Relaxed crystal structures

Sr2Zn7 (R-3m), relaxed in r2SCAN:
{"group": "R-3m", "cell": {"a": 5.601, "c": 38.829}, "sites": [["Sr", "6c", 0, 0, 0.3489], ["Sr", "6c", 0, 0, 0.4474], ["Zn", "3a", 0, 0, 0], ["Zn", "6c", 0, 0, 0.1133], ["Zn", "6c", 0, 0, 0.2197], ["Zn", "9d", 0.5, 0, 0.5], ["Zn", "18h", 0.1669, 0.8331, 0.726]]}

Sr2Zn7 (Cmcm), relaxed in r2SCAN:
{"group": "Cmcm", "cell": {"a": 9.888, "b": 5.363, "c": 13.3}, "sites": [["Sr", "8f", 0, 0.1618, 0.1121], ["Zn", "16h", 0.3174, 0.1456, 0.083], ["Zn", "4c", 0, 0.6584, 0.25], ["Zn", "8g", 0.2518, 0.4, 0.25]]}

Nb3Rh7 (C2/m), relaxed in r2SCAN:
{"group": "C2/m", "cell": {"a": 14.186, "b": 3.896, "c": 5.488, "beta": 102.96}, "sites": [["Nb", "2a", 0, 0, 0], ["Nb", "4i", 0.1913, 0, 0.6236], ["Rh", "2c", 0, 0, 0.5], ["Rh", "4i", 0.2027, 0, 0.1188], ["Rh", "4i", 0.3985, 0, 0.6885], ["Rh", "4i", 0.4017, 0, 0.1943]]}

TaIr8 (I4/mmm), relaxed in r2SCAN:
{"group": "I4/mmm", "cell": {"a": 8.215, "c": 3.872}, "sites": [["Ta", "2a", 0, 0, 0], ["Ir", "8h", 0.3352, 0.3352, 0], ["Ir", "8i", 0.3327, 0, 0]]}

Pt8Zn (I4/mmm), relaxed in r2SCAN:
{"group": "I4/mmm", "cell": {"a": 8.316, "c": 3.918}, "sites": [["Pt", "8h", 0.3366, 0.3366, 0], ["Pt", "8i", 0.3296, 0, 0], ["Zn", "2a", 0, 0, 0]]}

Nb3Rh7 (Cmmm), relaxed in r2SCAN:
{"group": "Cmmm", "cell": {"a": 3.878, "b": 19.778, "c": 3.845}, "sites": [["Nb", "2a", 0, 0, 0], ["Nb", "4i", 0, 0.1912, 0], ["Rh", "2c", 0.5, 0, 0.5], ["Rh", "4i", 0, 0.4008, 0], ["Rh", "4j", 0, 0.0989, 0.5], ["Rh", "4j", 0, 0.3007, 0.5]]}

Nb2Rh5 (Cmmm), relaxed in r2SCAN:
{"group": "Cmmm", "cell": {"a": 3.876, "b": 27.512, "c": 3.85}, "sites": [["Nb", "4i", 0, 0.0697, 0], ["Nb", "4i", 0, 0.2077, 0], ["Rh", "2b", 0.5, 0, 0], ["Rh", "2d", 0, 0, 0.5], ["Rh", "4j", 0, 0.4293, 0.5], ["Rh", "4j", 0, 0.1415, 0.5], ["Rh", "4i", 0, 0.3581, 0], ["Rh", "4j", 0, 0.2866, 0.5]]}
